Relaxed structures from a DFT study of these cases:
- HfCl4 adsorbed on a full inhibitor layer of trimethoxy(propyl)silane (bound by Si(nPr)(OMe)3 → SiC5H13O2* + CH2O* + ½ H2; 2.0 per nm²) on bare Mo(110)
- the reaction HfCl4 → HfCl4* (between the inhibitors) at a full inhibitor layer of trimethoxy(propyl)silane (bound by Si(nPr)(OMe)3 → SiC5H13O2* + CH2O* + ½ H2; 2.0 per nm²) on bare Mo(110)
- the reaction [CH2O]* + HfCl4 → Cl* + [CH2O]HfCl3* at a full inhibitor layer of trimethoxy(propyl)silane (bound by Si(nPr)(OMe)3 → SiC5H13O2* + CH2O* + ½ H2; 2.0 per nm²) on bare Mo(110)
- HfCl4 adsorbed on a full inhibitor layer of trimethoxy(propyl)silane (bound by Si(nPr)(OMe)3 → SiC5H13O2* + CH2O* + ½ H2; 2.0 per nm²), less one molecule per cell, on bare Mo(110)
- the reaction HfCl4 → HfCl4* (between the inhibitors) at a full inhibitor layer of trimethoxy(propyl)silane (bound by Si(nPr)(OMe)3 → SiC5H13O2* + CH2O* + ½ H2; 2.0 per nm²), less one molecule per cell, on bare Mo(110)

They can include metastable forms and reference structures, such as a clean host or a free molecule. Learned potentials proposed many of the starting structures, and made any amorphous part.

A slab (C12H30Mo88O6Si2), relaxed in r2SCAN+rVV10 with the first 44 atoms held:
138
Lattice="12.9631 0 0 -6.1003 11.8623 0 0 0 27.5" pbc="T T F"
Mo 6.482 0 6
Mo 9.15 0.539 6
Mo 11.819 1.078 6
Mo 1.525 1.618 6
Mo 4.194 2.157 6
Mo 6.863 2.696 6
Mo 9.532 3.235 6
Mo -0.762 3.774 6
Mo 1.906 4.314 6
Mo 4.575 4.853 6
Mo 7.244 5.392 6
Mo -3.05 5.931 6
Mo -0.381 6.47 6
Mo 2.288 7.01 6
Mo 4.957 7.549 6
Mo 7.625 8.088 6
Mo -2.669 8.627 6
Mo 0 9.166 6
Mo 2.669 9.706 6
Mo 5.338 10.245 6
Mo -4.957 10.784 6
Mo -2.288 11.323 6
Mo 0 0 8.223
Mo 2.669 0.539 8.223
Mo 5.338 1.078 8.223
Mo 8.007 1.618 8.223
Mo 10.676 2.157 8.223
Mo 0.381 2.696 8.223
Mo 3.05 3.235 8.223
Mo 5.719 3.774 8.223
Mo 8.388 4.314 8.223
Mo -1.906 4.853 8.223
Mo 0.763 5.392 8.223
Mo 3.431 5.931 8.223
Mo 6.1 6.47 8.223
Mo 8.769 7.01 8.223
Mo -1.525 7.549 8.223
Mo 1.144 8.088 8.223
Mo 3.813 8.627 8.223
Mo 6.482 9.166 8.223
Mo -3.813 9.706 8.223
Mo -1.144 10.245 8.223
Mo 1.525 10.784 8.223
Mo 4.194 11.323 8.223
Mo 4.198 2.168 10.42
Mo 7.208 5.402 10.431
Mo 9.904 5.925 10.446
Mo -0.397 6.484 10.408
Mo 0.414 11.854 10.448
Mo 9.149 0.545 10.491
Mo 11.825 1.076 10.461
Mo 1.521 1.61 10.459
Mo 6.876 2.703 10.471
Mo 9.539 3.221 10.483
Mo -0.764 3.757 10.469
Mo 1.906 4.312 10.457
Mo 4.569 4.85 10.479
Mo 2.292 6.996 10.457
Mo 4.946 7.556 10.478
Mo 7.636 8.097 10.459
Mo -2.664 8.64 10.451
Mo 0.011 9.185 10.466
Mo 2.691 9.693 10.453
Mo 5.342 10.254 10.457
Mo -4.958 10.784 10.469
Mo -2.3 11.316 10.45
Mo 5.289 1.106 12.483
Mo -1.535 7.595 12.547
Mo 0.023 0 12.588
Mo 2.667 0.529 12.622
Mo 0.427 2.715 12.642
Mo 3.043 3.202 12.599
Mo 8.403 4.316 12.6
Mo -1.88 4.932 12.645
Mo 0.714 5.42 12.554
Mo 6.099 6.459 12.577
Mo 8.759 7.028 12.597
Mo 1.122 8.082 12.593
Mo 3.854 8.63 12.574
Mo 6.489 9.172 12.616
Mo -3.801 9.708 12.609
Mo 4.221 11.312 12.591
Mo 7.994 1.607 12.749
Mo 10.683 2.154 12.697
Mo 5.778 3.812 12.716
Mo 3.467 5.919 12.665
Mo -1.155 10.21 12.672
Mo 1.534 10.773 12.694
C 1.469 4.157 14.306
O 2.868 4.448 14.25
O 0.247 10.515 14.372
C 1.171 9.472 14.478
H 0.942 5.131 14.583
H 0.673 8.469 14.636
Si 5.882 1.793 14.792
Si 9.61 4.031 14.8
O 10.364 2.474 14.904
O 5.737 3.497 14.935
O -1.855 4.922 14.899
O 7.574 1.543 15.013
H 1.243 3.489 15.148
H 3.228 0.453 15.257
H -2.083 6.949 15.33
H 1.899 9.637 15.275
H 9.122 0.345 15.619
H 5.105 5.279 15.72
C -1.575 6.053 15.715
H -0.498 6.231 15.69
H 11.585 1.073 15.767
H 7.326 5.808 15.843
C 11.283 2.108 15.937
H -0.798 2.752 15.901
C 8.179 0.721 16.015
H 3.093 2.051 15.957
C 5.194 4.238 16.031
C 3.48 1.044 16.153
H 8.857 6.539 16.174
C 5.003 1.068 16.295
H 4.204 3.866 16.292
H 1.43 11.743 16.263
H 5.359 0.039 16.413
C 8.808 4.384 16.473
C 8.166 5.774 16.542
H 8.052 3.615 16.66
H -1.891 5.864 16.744
H 8.369 1.32 16.911
H 10.798 2.203 16.912
H 5.866 4.16 16.887
H 1.687 0.409 17.197
H 5.296 1.614 17.203
H 9.564 4.275 17.263
C 2.768 0.437 17.353
H -2.994 11.274 17.522
C 7.714 6.159 17.945
H 7.223 7.135 17.948
H 2.967 1.009 18.263
H 7.013 5.427 18.354
H 8.565 6.21 18.629

A slab (C12H30Mo88O6Si2), relaxed in r2SCAN+rVV10 with the first 44 atoms held:
138
Lattice="12.9631 0 0 -6.1003 11.8623 0 0 0 27.5" pbc="T T F"
Mo 6.482 0 6
Mo 9.15 0.539 6
Mo 11.819 1.078 6
Mo 1.525 1.618 6
Mo 4.194 2.157 6
Mo 6.863 2.696 6
Mo 9.532 3.235 6
Mo -0.762 3.774 6
Mo 1.906 4.314 6
Mo 4.575 4.853 6
Mo 7.244 5.392 6
Mo -3.05 5.931 6
Mo -0.381 6.47 6
Mo 2.288 7.01 6
Mo 4.957 7.549 6
Mo 7.625 8.088 6
Mo -2.669 8.627 6
Mo 0 9.166 6
Mo 2.669 9.706 6
Mo 5.338 10.245 6
Mo -4.957 10.784 6
Mo -2.288 11.323 6
Mo 0 0 8.223
Mo 2.669 0.539 8.223
Mo 5.338 1.078 8.223
Mo 8.007 1.618 8.223
Mo 10.676 2.157 8.223
Mo 0.381 2.696 8.223
Mo 3.05 3.235 8.223
Mo 5.719 3.774 8.223
Mo 8.388 4.314 8.223
Mo -1.906 4.853 8.223
Mo 0.763 5.392 8.223
Mo 3.431 5.931 8.223
Mo 6.1 6.47 8.223
Mo 8.769 7.01 8.223
Mo -1.525 7.549 8.223
Mo 1.144 8.088 8.223
Mo 3.813 8.627 8.223
Mo 6.482 9.166 8.223
Mo -3.813 9.706 8.223
Mo -1.144 10.245 8.223
Mo 1.525 10.784 8.223
Mo 4.194 11.323 8.223
Mo 4.198 2.168 10.42
Mo 7.206 5.404 10.43
Mo 9.902 5.925 10.447
Mo -0.398 6.485 10.409
Mo -2.3 11.315 10.45
Mo 0.414 11.853 10.446
Mo 9.149 0.547 10.49
Mo 11.823 1.077 10.461
Mo 1.522 1.61 10.458
Mo 6.875 2.705 10.473
Mo 9.539 3.222 10.48
Mo -0.764 3.757 10.469
Mo 1.904 4.312 10.457
Mo 4.568 4.85 10.48
Mo 2.291 6.996 10.457
Mo 4.946 7.556 10.479
Mo 7.634 8.097 10.461
Mo -2.665 8.64 10.452
Mo 0.011 9.185 10.466
Mo 2.691 9.692 10.454
Mo 5.341 10.255 10.457
Mo -4.959 10.783 10.469
Mo 5.289 1.105 12.482
Mo -1.535 7.594 12.548
Mo 0.021 0.001 12.588
Mo 2.667 0.53 12.62
Mo 0.424 2.716 12.642
Mo 3.042 3.202 12.599
Mo 8.4 4.317 12.604
Mo -1.882 4.93 12.645
Mo 0.711 5.42 12.554
Mo 6.099 6.459 12.577
Mo 8.758 7.029 12.596
Mo 1.123 8.081 12.592
Mo 3.855 8.63 12.575
Mo 6.487 9.172 12.617
Mo -3.801 9.708 12.608
Mo 4.222 11.312 12.591
Mo 7.993 1.609 12.748
Mo 10.681 2.157 12.694
Mo 5.775 3.812 12.718
Mo 3.465 5.917 12.665
Mo -1.154 10.209 12.673
Mo 1.534 10.772 12.692
O 2.862 4.446 14.249
C 1.462 4.154 14.305
O 0.249 10.511 14.372
C 1.176 9.47 14.476
H 0.936 5.13 14.583
H 0.681 8.465 14.636
Si 5.872 1.784 14.794
Si 9.607 4.029 14.802
O 10.362 2.471 14.901
O 5.728 3.488 14.936
O -1.859 4.92 14.9
O 7.566 1.537 15.011
H 1.236 3.487 15.147
H 3.217 0.489 15.251
H -2.113 6.943 15.337
H 1.904 9.637 15.273
H 9.119 0.344 15.612
H 11.611 1.08 15.736
H 5.122 5.271 15.74
C -1.583 6.056 15.712
H -0.511 6.253 15.669
C 11.281 2.101 15.933
H -0.818 2.77 15.925
H 7.323 5.795 15.86
C 8.173 0.713 16.009
C 5.186 4.224 16.037
H 3.083 2.039 16.051
C 3.48 1.025 16.178
H 8.846 6.529 16.218
H 1.429 11.729 16.249
C 5.005 1.052 16.301
H 4.186 3.868 16.28
H 5.363 0.022 16.401
C 8.809 4.37 16.48
C 8.157 5.754 16.566
H 8.058 3.594 16.659
H -1.88 5.86 16.745
H 8.357 1.305 16.91
H 10.784 2.154 16.905
H 5.847 4.121 16.899
H 1.71 0.317 17.213
H 5.309 1.587 17.212
C 2.794 0.336 17.348
H 9.567 4.257 17.268
H -2.965 11.165 17.436
C 7.69 6.11 17.971
H 7.188 7.079 17.989
H 3.012 0.843 18.292
H 6.994 5.363 18.362
H 8.535 6.156 18.664

A slab (C12Cl4H30HfMo88O6Si2), relaxed in r2SCAN+rVV10 with the first 44 atoms held:
143
Lattice="12.9631 0 0 -6.1003 11.8623 0 0 0 27.5" pbc="T T F"
Mo 6.482 0 6
Mo 9.15 0.539 6
Mo 11.819 1.078 6
Mo 1.525 1.618 6
Mo 4.194 2.157 6
Mo 6.863 2.696 6
Mo 9.532 3.235 6
Mo -0.762 3.774 6
Mo 1.906 4.314 6
Mo 4.575 4.853 6
Mo 7.244 5.392 6
Mo -3.05 5.931 6
Mo -0.381 6.47 6
Mo 2.288 7.01 6
Mo 4.957 7.549 6
Mo 7.625 8.088 6
Mo -2.669 8.627 6
Mo 0 9.166 6
Mo 2.669 9.706 6
Mo 5.338 10.245 6
Mo -4.957 10.784 6
Mo -2.288 11.323 6
Mo 0 0 8.223
Mo 2.669 0.539 8.223
Mo 5.338 1.078 8.223
Mo 8.007 1.618 8.223
Mo 10.676 2.157 8.223
Mo 0.381 2.696 8.223
Mo 3.05 3.235 8.223
Mo 5.719 3.774 8.223
Mo 8.388 4.314 8.223
Mo -1.906 4.853 8.223
Mo 0.763 5.392 8.223
Mo 3.431 5.931 8.223
Mo 6.1 6.47 8.223
Mo 8.769 7.01 8.223
Mo -1.525 7.549 8.223
Mo 1.144 8.088 8.223
Mo 3.813 8.627 8.223
Mo 6.482 9.166 8.223
Mo -3.813 9.706 8.223
Mo -1.144 10.245 8.223
Mo 1.525 10.784 8.223
Mo 4.194 11.323 8.223
Mo 4.19 2.166 10.422
Mo 7.208 5.396 10.438
Mo -0.401 6.489 10.412
Mo 7.645 8.078 10.417
Mo -2.664 8.65 10.446
Mo 5.333 10.267 10.433
Mo -2.298 11.326 10.44
Mo 0.411 11.861 10.447
Mo 9.14 0.555 10.485
Mo 11.821 1.07 10.47
Mo 1.507 1.604 10.472
Mo 6.867 2.711 10.466
Mo 9.539 3.216 10.489
Mo -0.767 3.751 10.475
Mo 1.904 4.32 10.462
Mo 4.567 4.856 10.488
Mo 9.905 5.92 10.452
Mo 2.296 7.001 10.464
Mo 4.947 7.543 10.461
Mo 0.018 9.192 10.466
Mo 2.685 9.705 10.454
Mo -4.956 10.787 10.452
Mo 5.294 1.121 12.495
Mo -1.525 7.599 12.546
Mo 6.553 9.105 12.504
Mo 2.681 0.547 12.603
Mo 0.411 2.717 12.635
Mo 3.042 3.207 12.606
Mo 8.411 4.296 12.616
Mo -1.896 4.934 12.647
Mo 0.702 5.423 12.561
Mo 6.081 6.413 12.596
Mo 8.776 7.04 12.558
Mo 1.088 8.093 12.584
Mo 3.853 8.624 12.637
Mo -3.73 9.751 12.576
Mo 4.243 11.294 12.633
Mo 8.014 1.608 12.741
Mo 10.692 2.156 12.725
Mo 5.768 3.805 12.713
Mo 3.447 5.923 12.691
Mo -1.143 10.231 12.664
Mo 1.54 10.775 12.707
Mo 6.871 11.799 12.757
C 1.427 4.147 14.309
O 2.828 4.438 14.26
O 0.177 10.532 14.366
C 1.117 9.514 14.476
H 0.898 5.112 14.608
H 0.651 8.49 14.619
Cl 7.08 7.932 14.684
Si 5.897 1.833 14.808
Si 9.598 4.089 14.848
O 10.415 2.565 14.909
O 5.744 3.538 14.921
O -1.881 5.014 14.887
Hf 5.376 9.966 14.924
O 7.589 1.601 14.983
H 1.199 3.456 15.132
Cl 3.834 7.915 15.084
Cl -5.57 11.431 15.245
H -2.274 7.012 15.34
H 1.838 9.685 15.277
H 3.255 0.427 15.544
H -0.594 6.466 15.534
H 9.208 0.557 15.657
H 11.846 1.351 15.741
H 5.197 5.347 15.716
C -1.638 6.178 15.669
C 8.199 0.775 15.984
H 3.175 2.107 16.016
C 11.297 2.249 16
C 5.215 4.299 16.013
H 1.548 11.704 16.1
H -0.971 3.077 16.163
H 4.198 3.983 16.239
H 7.363 5.753 16.212
C 3.569 1.131 16.326
C 5.098 1.152 16.366
H 5.465 0.131 16.513
C 8.904 4.314 16.591
H -1.826 5.964 16.724
H 8.872 6.484 16.651
H 8.193 3.495 16.753
H 8.221 1.306 16.939
H 10.712 2.068 16.902
H 5.857 4.169 16.885
C 8.213 5.643 16.885
Cl 4.5 10.662 17.045
H 5.451 1.739 17.226
H 9.721 4.149 17.306
H 1.864 0.71 17.608
C 2.953 0.728 17.659
H -2.809 11.594 17.954
C 7.755 5.765 18.333
H 3.246 1.425 18.449
H 7.221 6.702 18.506
H 7.089 4.943 18.609
H 8.607 5.732 19.016
